Relaxed structures: Pmmn CuTe(001) on P63/mmc Mg(10-11)

6 cells of CuTe(001) on 4 of Mg(10-11), with [100] along [1-210]; the film is strained by −1.3% and −1.7% in the plane and +1.5% along its normal. The learned potential PET-MAD placed the film on the substrate, for up to three pairs of terminations. DFT then relaxed up to 6 Å on each side of the interface, with the rest of the substrate held and the rest of the film rigid, and the same atoms of each slab alone.

The interface (24 Cu, 40 Mg and 24 Te atoms), relaxed in r2SCAN+rVV10:
88
Lattice="-6.2835 0 0 0 -11.8023 0 0 0 38.4" pbc="T T F"
Mg -6.28 -10.304 7.613
Mg -3.138 -10.304 7.613
Mg -4.709 -4.403 7.613
Mg -1.567 -4.403 7.613
Mg -6.28 -7.115 7.959
Mg -3.138 -7.115 7.959
Mg -4.709 -1.214 7.959
Mg -1.567 -1.214 7.959
Mg -4.709 -8.97 9.996
Mg -1.567 -8.97 9.996
Mg -6.28 -3.069 9.996
Mg -3.138 -3.069 9.996
Mg -6.282 -11.716 10.417
Mg -3.141 -11.716 10.417
Mg -4.712 -5.814 10.417
Mg -1.57 -5.814 10.417
Mg -3.142 -7.667 12.424
Mg 0 -7.667 12.424
Mg -4.713 -1.766 12.424
Mg -1.571 -1.766 12.424
Mg -4.713 -10.408 12.826
Mg -1.571 -10.408 12.826
Mg -3.142 -4.507 12.826
Mg 0 -4.507 12.826
Mg -4.712 -6.354 14.842
Mg -1.57 -6.354 14.842
Mg -6.283 -0.453 14.836
Mg -3.141 -0.453 14.836
Mg -6.28 -9.086 15.25
Mg -3.138 -9.086 15.25
Mg -4.71 -3.225 15.22
Mg -1.568 -3.225 15.221
Mg -4.71 -10.956 17.228
Mg -1.569 -10.956 17.23
Mg -6.279 -5.031 17.237
Mg -3.136 -5.031 17.237
Mg -6.279 -1.892 17.526
Mg -3.137 -1.892 17.526
Mg -4.705 -7.746 17.644
Mg -1.564 -7.747 17.644
Te -4.7 -9.633 19.843
Te -1.558 -9.631 19.846
Te -4.703 -5.591 19.814
Te -1.562 -5.591 19.817
Te -4.706 -1.719 19.995
Te -1.564 -1.718 19.994
Cu -4.703 -7.595 21.547
Cu -1.558 -7.595 21.549
Cu -4.706 -11.567 21.677
Cu -1.555 -11.562 21.676
Cu -4.692 -3.675 21.675
Cu -1.569 -3.68 21.674
Cu -6.267 -9.577 22.093
Cu -3.134 -9.578 22.087
Cu -6.267 -5.64 22.105
Cu -3.135 -5.644 22.11
Cu -6.279 -1.719 22.306
Cu -3.124 -1.716 22.309
Te -6.272 -7.612 23.723
Te -3.13 -7.617 23.722
Te -6.273 -11.485 23.825
Te -3.131 -11.482 23.823
Te -6.274 -3.743 23.835
Te -3.132 -3.742 23.841
Te -4.7 -9.583 27.022
Te -1.558 -9.583 27.022
Te -4.7 -5.649 27.022
Te -1.558 -5.649 27.022
Te -4.7 -1.715 27.022
Te -1.558 -1.715 27.022
Cu -4.69 -11.551 28.693
Cu -1.549 -11.551 28.693
Cu -4.69 -7.617 28.693
Cu -1.549 -7.617 28.693
Cu -4.69 -3.682 28.693
Cu -1.549 -3.682 28.693
Cu -6.265 -9.588 29.239
Cu -3.123 -9.588 29.239
Cu -6.265 -5.654 29.239
Cu -3.123 -5.654 29.239
Cu -6.265 -1.72 29.239
Cu -3.123 -1.72 29.239
Te -6.271 -11.555 30.918
Te -3.129 -11.555 30.918
Te -6.271 -7.621 30.918
Te -3.129 -7.621 30.918
Te -6.271 -3.687 30.918
Te -3.129 -3.687 30.918

The strained slab of Pmmn CuTe(001) alone (24 Cu and 24 Te atoms), relaxed in r2SCAN+rVV10:
48
Lattice="-6.2835 0 0 0 -11.8023 0 0 0 24" pbc="T T F"
Te -4.703 -9.576 6.518
Te -1.561 -9.576 6.518
Te -4.703 -5.642 6.518
Te -1.561 -5.642 6.518
Te -4.703 -1.708 6.518
Te -1.561 -1.708 6.518
Cu -4.703 -11.543 8.186
Cu -1.561 -11.543 8.186
Cu -4.703 -7.609 8.186
Cu -1.561 -7.609 8.186
Cu -4.703 -3.675 8.186
Cu -1.561 -3.675 8.186
Cu -6.274 -9.576 8.723
Cu -3.132 -9.576 8.723
Cu -6.274 -5.642 8.723
Cu -3.132 -5.642 8.723
Cu -6.274 -1.708 8.723
Cu -3.132 -1.708 8.723
Te -6.274 -11.543 10.384
Te -3.132 -11.543 10.384
Te -6.274 -7.609 10.384
Te -3.132 -7.609 10.384
Te -6.274 -3.674 10.384
Te -3.132 -3.674 10.384
Te -4.701 -9.564 13.567
Te -1.56 -9.564 13.567
Te -4.701 -5.63 13.567
Te -1.56 -5.63 13.567
Te -4.701 -1.696 13.567
Te -1.56 -1.696 13.567
Cu -4.692 -11.532 15.238
Cu -1.55 -11.532 15.238
Cu -4.692 -7.598 15.238
Cu -1.55 -7.598 15.238
Cu -4.692 -3.664 15.238
Cu -1.55 -3.664 15.238
Cu -6.267 -9.57 15.784
Cu -3.125 -9.57 15.784
Cu -6.267 -5.636 15.784
Cu -3.125 -5.636 15.784
Cu -6.267 -1.702 15.784
Cu -3.125 -1.702 15.784
Te -6.272 -11.536 17.463
Te -3.13 -11.536 17.463
Te -6.272 -7.602 17.463
Te -3.13 -7.602 17.463
Te -6.272 -3.668 17.463
Te -3.13 -3.668 17.463
